Relaxed structures: Fm-3m RbCl(100) on Fm-3m LiH(100)

2 cells of RbCl(100) on 5 of LiH(100), with [010] along [01-3]; the film is strained by −3.7% and −3.7% in the plane and +0.7% along its normal. The learned potential PET-MAD placed the film on the substrate, for up to three pairs of terminations. DFT then relaxed up to 6 Å on each side of the interface, with the rest of the substrate held and the rest of the film rigid, and the same atoms of each slab alone.

The interface (12 Cl, 45 H, 45 Li and 12 Rb atoms), relaxed in r2SCAN+rVV10:
114
Lattice="2.822 5.6441 0 -5.6441 2.822 0 0 0 50.4" pbc="T T F"
H -1.411 1.412 7.548
H -4.233 4.234 7.548
H -1.411 4.234 7.548
H 1.411 4.234 7.548
H -1.411 7.056 7.548
Li -2.823 2.821 7.611
Li -0.001 2.821 7.611
Li -2.823 5.643 7.611
Li -0.001 5.643 7.611
Li 2.821 5.643 7.611
Li -1.413 1.412 9.531
H -5.643 2.823 9.534
H -2.821 2.823 9.534
H 0.001 2.823 9.534
Li -4.235 4.234 9.531
Li -1.413 4.234 9.531
Li 1.409 4.234 9.531
H -2.821 5.645 9.534
H 0.001 5.645 9.534
Li -1.413 7.056 9.531
Li 0 0 11.513
H -1.411 1.411 11.513
Li -2.822 2.822 11.513
Li 0 2.822 11.513
H -4.233 4.233 11.513
H -1.411 4.233 11.513
H 1.411 4.233 11.513
Li -2.822 5.644 11.513
Li 0 5.644 11.513
H -1.411 7.055 11.513
H 0 0 13.508
Li -1.411 1.411 13.508
H -2.822 2.822 13.508
H 0 2.822 13.508
Li -4.233 4.233 13.508
Li -1.411 4.233 13.508
Li 1.411 4.233 13.508
H -2.822 5.644 13.508
H 0 5.644 13.508
Li -1.411 7.055 13.508
Li 0 0 15.504
H -1.411 1.411 15.504
Li -2.822 2.822 15.504
Li 0 2.822 15.504
H -4.233 4.233 15.504
H -1.411 4.233 15.504
H 1.411 4.233 15.504
Li -2.822 5.644 15.504
Li 0 5.644 15.504
H -1.411 7.055 15.504
H 0 0 17.499
Li -1.411 1.411 17.499
H -2.822 2.822 17.499
H 0 2.822 17.499
Li -4.233 4.233 17.499
Li -1.411 4.233 17.499
Li 1.411 4.233 17.499
H -2.822 5.644 17.499
H 0 5.644 17.499
Li -1.411 7.055 17.499
H -1.411 1.411 19.488
Li -2.818 2.818 19.481
Li -0.005 2.826 19.482
H -4.234 4.233 19.482
H -1.412 4.233 19.488
H 1.41 4.232 19.488
Li -2.819 5.648 19.482
Li 0 5.644 19.486
Li 2.818 5.639 19.482
H -1.412 7.055 19.487
Li -4.236 4.234 21.426
Li -1.439 1.394 21.481
H -2.818 2.808 21.459
H -0.006 2.835 21.465
Li -1.382 4.248 21.481
Li 1.393 4.261 21.483
H -2.81 5.649 21.461
H -0.001 5.644 21.477
H 2.807 5.639 21.463
Li -1.398 7.027 21.479
H -4.231 4.232 23.309
Li 0.022 0.042 23.366
Li -2.864 2.842 23.351
Li 0.04 2.798 23.375
Li -2.844 5.604 23.359
H -1.389 1.442 23.544
H -1.444 4.2 23.54
H 1.441 4.206 23.547
H -1.445 7.084 23.536
Li -0.009 5.646 23.818
Cl -0.06 5.646 26.398
Rb -1.5 2.838 26.472
Rb -2.885 7.057 26.469
Cl -4.325 4.25 26.574
Rb -0.082 5.661 29.725
Cl -1.507 2.846 29.758
Rb -4.329 4.256 29.782
Cl -2.905 7.071 29.756
Rb -1.504 2.839 33.05
Cl -4.326 4.25 33.05
Cl -0.093 5.661 33.05
Rb -2.915 7.072 33.05
Cl -1.504 2.839 36.348
Rb -4.326 4.25 36.348
Rb -0.093 5.661 36.348
Cl -2.915 7.072 36.348
Rb -1.495 2.843 39.652
Cl -4.319 4.255 39.663
Cl -0.086 5.665 39.663
Rb -2.906 7.076 39.652
Cl -1.504 2.838 42.937
Rb -4.325 4.249 42.935
Rb -0.092 5.66 42.935
Cl -2.915 7.071 42.937

The strained slab of Fm-3m RbCl(100) alone (12 Cl and 12 Rb atoms), relaxed in r2SCAN+rVV10:
24
Lattice="2.822 5.6441 0 -5.6441 2.822 0 0 0 30.24" pbc="T T F"
Rb -1.516 2.836 6.879
Cl -4.339 4.247 6.881
Cl -0.106 5.658 6.881
Rb -2.928 7.069 6.879
Cl -1.516 2.836 10.166
Rb -4.338 4.246 10.174
Rb -0.105 5.657 10.174
Cl -2.928 7.069 10.166
Rb -1.517 2.836 13.473
Cl -4.339 4.247 13.473
Cl -0.105 5.658 13.473
Rb -2.928 7.069 13.473
Cl -1.517 2.836 16.772
Rb -4.339 4.247 16.772
Rb -0.105 5.658 16.772
Cl -2.928 7.069 16.772
Rb -1.507 2.84 20.076
Cl -4.331 4.251 20.087
Cl -0.098 5.662 20.087
Rb -2.918 7.073 20.076
Cl -1.517 2.835 23.361
Rb -4.338 4.245 23.359
Rb -0.105 5.657 23.359
Cl -2.928 7.068 23.361
